Relaxed structures: Fm-3m AgBr(100) on C2221 BaNb2O6(021)

6 cells of AgBr(100) on 1 of BaNb2O6(021), with [01-1] along [100]; the film is strained by −1.7% and −4.5% in the plane and +3.3% along its normal. The learned potential PET-MAD placed the film on the substrate, for up to three pairs of terminations. DFT then relaxed up to 6 Å on each side of the interface, with the rest of the substrate held and the rest of the film rigid, and the same atoms of each slab alone.

The interface (48 Ag, 16 Ba, 48 Br, 32 Nb and 96 O atoms), relaxed in r2SCAN+rVV10:
240
Lattice="7.7481 0 0 -3.8741 11.9725 0 0 0 60.48" pbc="T T F"
O 5.537 0.828 7.896
O -2.101 6.919 8.108
O 2.097 7.098 8.203
Ba 3.909 8.933 8.339
Ba 3.977 2.82 8.839
O -3.701 11.83 9.085
Nb 6.024 0.117 9.443
O 1.816 10.146 9.498
O -1.725 10.056 9.638
O 3.718 0.358 9.709
Nb -1.945 6.274 9.749
O -0.006 6.034 9.846
Nb 1.875 6.394 9.82
Nb 1.922 0.054 10.024
O 5.492 4.417 10.11
O 2.305 4.535 10.213
O 3.922 6.634 10.171
O 1.598 1.937 10.321
O 6.097 1.84 10.396
O 3.921 9.239 11.07
O 1.68 7.598 11.317
O -1.617 7.484 11.353
Nb -1.954 9.358 11.425
Nb 1.857 9.671 11.438
O 3.867 2.821 11.67
Nb 6.012 3.237 11.688
Nb 2.042 3.261 11.706
O 0.015 3.798 11.75
O 2.165 11.517 11.662
O 0.011 9.773 11.838
O -2.111 11.516 11.787
Ba 3.848 6.767 12.865
O 1.715 2.061 13.248
O 5.56 4.559 13.225
Ba 3.932 0.357 13.328
O 6.068 2.053 13.256
O 2.195 4.577 13.264
Ba 0.003 6.324 13.324
O -2.389 9.375 13.31
O 2.424 9.407 13.317
Ba 0 0.072 13.832
O -0.004 8.934 14.709
O 3.878 2.875 14.832
Nb 2.086 3.34 14.835
Nb 5.936 3.406 14.81
O -0.008 3.86 14.839
O -2.19 7.15 14.845
O 2.186 7.163 14.819
Nb 1.788 9.159 15.116
Nb -2.062 9.168 15.187
O -1.646 11.094 15.425
O 1.646 11.099 15.428
O 3.882 9.411 15.571
O 1.457 1.831 15.908
O 6.247 1.831 15.908
O 0.008 6.224 16.245
O 2.228 4.54 16.391
O 5.52 4.535 16.388
Nb 1.812 6.466 16.629
Nb -2.085 6.476 16.7
Nb 2.085 0.322 16.981
Nb 5.936 0.256 17.006
O 3.879 0.787 16.984
O -1.688 8.472 16.997
O 1.685 8.485 16.971
O 3.866 11.775 16.977
O 3.87 6.7 17.107
Ba 0 3.59 17.984
O -1.457 6.254 18.538
O 1.501 6.254 18.538
Ba 3.874 9.266 18.505
O -1.685 10.987 18.459
O 1.688 10.97 18.483
O 1.688 1.537 18.593
O 6.064 1.52 18.616
Ba 3.874 3.241 18.57
Ba 0 8.918 19.091
O 3.87 5.807 19.968
Nb 5.96 0.213 20.094
Nb 2.062 0.279 20.069
O 3.866 0.733 20.098
O 1.685 4.023 20.104
O 6.06 4.036 20.078
O 3.878 11.72 20.092
Nb 1.812 6.041 20.446
Nb 5.663 6.032 20.376
O -2.228 7.973 20.687
O 2.228 7.968 20.684
O 0.008 6.284 20.83
O -1.502 10.677 21.167
O 1.457 10.677 21.167
O 3.882 3.097 21.504
O 1.646 1.408 21.648
O 6.102 1.413 21.651
Nb 5.686 3.339 21.888
Nb 1.788 3.349 21.959
O 5.558 5.358 22.23
O -0.008 8.648 22.236
Nb 2.085 9.168 22.24
O 3.878 9.633 22.243
O 2.186 5.345 22.256
Nb -1.812 9.101 22.265
O -0.004 3.573 22.366
Ba 3.874 0.463 23.243
Ba -0.015 6.189 23.738
Ba -0.035 0.179 23.809
O 2.419 3.111 23.779
O 5.364 3.137 23.768
O -2.175 7.92 23.826
O 2.196 7.938 23.797
O -1.689 10.439 23.85
O 1.698 10.466 23.8
Ba 3.896 5.726 24.237
O -0.029 2.738 25.217
O 2.115 0.975 25.338
O 0.026 8.682 25.336
O 5.563 0.981 25.416
Nb -1.742 9.212 25.396
Nb 2.023 9.315 25.351
O 3.86 9.677 25.394
Nb 1.741 3.117 25.606
Nb 5.66 2.843 25.703
O 1.612 5.019 25.741
O 6.097 4.888 25.816
O 3.847 3.243 26.021
O 1.611 10.643 26.643
O -2.316 7.93 26.788
O -1.643 10.567 26.789
O 2.278 8.049 26.935
O 3.825 5.817 26.963
Nb 1.91 0.505 27.111
O 0.074 0.173 27.247
Nb -1.882 6.104 27.275
Nb 1.947 6.237 27.345
O -0.001 6.462 27.313
O 1.711 2.478 27.433
Nb 5.618 0.363 27.602
O 5.94 2.32 27.61
O 3.73 0.662 27.922
Ba 3.905 9.636 28.28
Ba 3.817 3.483 28.824
O 5.632 5.461 28.941
O 2.114 5.695 29.044
O 2.16 11.551 29.169
Br -0.187 8.646 30.262
Br 1.124 0.493 30.375
Ag -1.953 6.581 30.98
Ag 1.832 6.656 31.149
Ag 1.941 10.787 31.315
Br 3.748 8.7 31.413
Br 4.43 1.221 31.488
Br -0.009 4.516 31.486
Ag -1.051 10.737 31.63
Ag 6.982 1.882 31.789
Ag 1.999 2.655 31.901
Br 3.857 4.81 31.866
Ag 0.482 8.642 32.949
Br -1.625 7.152 34.163
Br 1.954 10.789 34.187
Br -1.858 10.96 34.198
Ag 0.092 4.979 34.307
Ag 0.11 0.856 34.405
Ag 4.013 0.926 34.437
Br 2.046 6.944 34.449
Ag 4.017 8.888 34.41
Br 6.041 2.836 34.473
Br 2.092 2.941 34.584
Ag 4.208 5.091 34.557
Br 0.146 0.931 37.343
Br 4.02 0.931 37.343
Ag 2.083 2.926 37.343
Ag 5.957 2.926 37.343
Br 0.146 4.921 37.343
Br 4.02 4.921 37.343
Ag -1.791 6.917 37.343
Ag 2.083 6.917 37.343
Br 0.146 8.912 37.343
Br 4.02 8.912 37.343
Ag -1.791 10.908 37.343
Ag 2.083 10.908 37.343
Ag 0.146 0.931 40.309
Ag 4.02 0.931 40.309
Br 2.083 2.926 40.309
Br 5.957 2.926 40.309
Ag 0.146 4.921 40.309
Ag 4.02 4.921 40.309
Br -1.791 6.917 40.309
Br 2.083 6.917 40.309
Ag 0.146 8.912 40.309
Ag 4.02 8.912 40.309
Br -1.791 10.908 40.309
Br 2.083 10.908 40.309
Br 0.146 0.931 43.274
Br 4.02 0.931 43.274
Ag 2.083 2.926 43.274
Ag 5.957 2.926 43.274
Br 0.146 4.921 43.274
Br 4.02 4.921 43.274
Ag -1.791 6.917 43.274
Ag 2.083 6.917 43.274
Br 0.146 8.912 43.274
Br 4.02 8.912 43.274
Ag -1.791 10.908 43.274
Ag 2.083 10.908 43.274
Ag 0.146 0.931 46.24
Ag 4.02 0.931 46.24
Br 2.083 2.926 46.24
Br 5.957 2.926 46.24
Ag 0.146 4.921 46.24
Ag 4.02 4.921 46.24
Br -1.791 6.917 46.24
Br 2.083 6.917 46.24
Ag 0.146 8.912 46.24
Ag 4.02 8.912 46.24
Br -1.791 10.908 46.24
Br 2.083 10.908 46.24
Br 0.142 0.92 49.134
Br 4.016 0.92 49.134
Br 0.142 4.911 49.134
Br 4.016 4.911 49.134
Br 0.142 8.902 49.134
Br 4.016 8.902 49.134
Ag 2.077 2.912 49.597
Ag 5.951 2.912 49.597
Ag -1.797 6.902 49.597
Ag 2.077 6.902 49.597
Ag -1.797 10.893 49.597
Ag 2.077 10.893 49.597
Ag 0.137 0.98 51.938
Ag 4.011 0.98 51.938
Ag 0.137 4.971 51.938
Ag 4.011 4.971 51.938
Ag 0.137 8.962 51.938
Ag 4.011 8.962 51.938
Br 2.075 2.974 52.458
Br 5.949 2.974 52.458
Br -1.799 6.965 52.458
Br 2.075 6.965 52.458
Br -1.799 10.956 52.458
Br 2.075 10.956 52.458

The strained slab of Fm-3m AgBr(100) alone (48 Ag and 48 Br atoms), relaxed in r2SCAN+rVV10:
96
Lattice="7.7481 0 0 -3.8741 11.9725 0 0 0 34.56" pbc="T T F"
Br 0.111 1.812 6.638
Br 3.985 1.812 6.638
Br 0.111 5.803 6.638
Br 3.985 5.803 6.638
Br 0.111 9.794 6.638
Br 3.985 9.794 6.638
Ag 2.048 3.88 7.282
Ag 5.922 3.88 7.282
Ag -1.827 7.871 7.282
Ag 2.048 7.871 7.282
Ag -1.827 11.861 7.282
Ag 2.048 11.861 7.282
Ag 0.112 0.955 9.399
Ag 3.986 0.955 9.399
Ag 0.112 4.946 9.399
Ag 3.986 4.946 9.399
Ag 0.112 8.937 9.399
Ag 3.986 8.937 9.399
Br 2.049 2.973 9.934
Br 5.923 2.973 9.934
Br -1.825 6.964 9.934
Br 2.049 6.964 9.934
Br -1.825 10.955 9.934
Br 2.049 10.955 9.934
Br 0.11 1.03 12.839
Br 3.984 1.03 12.839
Ag 2.047 3.025 12.839
Ag 5.921 3.025 12.839
Br 0.11 5.021 12.839
Br 3.984 5.021 12.839
Ag -1.827 7.016 12.839
Ag 2.047 7.016 12.839
Br 0.11 9.012 12.839
Br 3.984 9.012 12.839
Ag -1.827 11.007 12.839
Ag 2.047 11.007 12.839
Ag 0.11 1.03 15.805
Ag 3.984 1.03 15.805
Br 2.047 3.025 15.805
Br 5.921 3.025 15.805
Ag 0.11 5.021 15.805
Ag 3.984 5.021 15.805
Br -1.827 7.016 15.805
Br 2.047 7.016 15.805
Ag 0.11 9.012 15.805
Ag 3.984 9.012 15.805
Br -1.827 11.007 15.805
Br 2.047 11.007 15.805
Br 0.11 1.03 18.771
Br 3.984 1.03 18.771
Ag 2.047 3.025 18.771
Ag 5.921 3.025 18.771
Br 0.11 5.021 18.771
Br 3.984 5.021 18.771
Ag -1.827 7.016 18.771
Ag 2.047 7.016 18.771
Br 0.11 9.012 18.771
Br 3.984 9.012 18.771
Ag -1.827 11.007 18.771
Ag 2.047 11.007 18.771
Ag 0.11 1.03 21.737
Ag 3.984 1.03 21.737
Br 2.047 3.025 21.737
Br 5.921 3.025 21.737
Ag 0.11 5.021 21.737
Ag 3.984 5.021 21.737
Br -1.827 7.016 21.737
Br 2.047 7.016 21.737
Ag 0.11 9.012 21.737
Ag 3.984 9.012 21.737
Br -1.827 11.007 21.737
Br 2.047 11.007 21.737
Br 0.106 1.019 24.631
Br 3.98 1.019 24.631
Br 0.106 5.01 24.631
Br 3.98 5.01 24.631
Br 0.106 9.001 24.631
Br 3.98 9.001 24.631
Ag 2.04 3.011 25.093
Ag 5.915 3.011 25.093
Ag -1.834 7.002 25.093
Ag 2.04 7.002 25.093
Ag -1.834 10.992 25.093
Ag 2.04 10.992 25.093
Ag 0.101 1.079 27.434
Ag 3.975 1.079 27.434
Ag 0.101 5.07 27.434
Ag 3.975 5.07 27.434
Ag 0.101 9.061 27.434
Ag 3.975 9.061 27.434
Br 2.039 3.073 27.955
Br 5.913 3.073 27.955
Br -1.835 7.064 27.955
Br 2.039 7.064 27.955
Br -1.835 11.055 27.955
Br 2.039 11.055 27.955
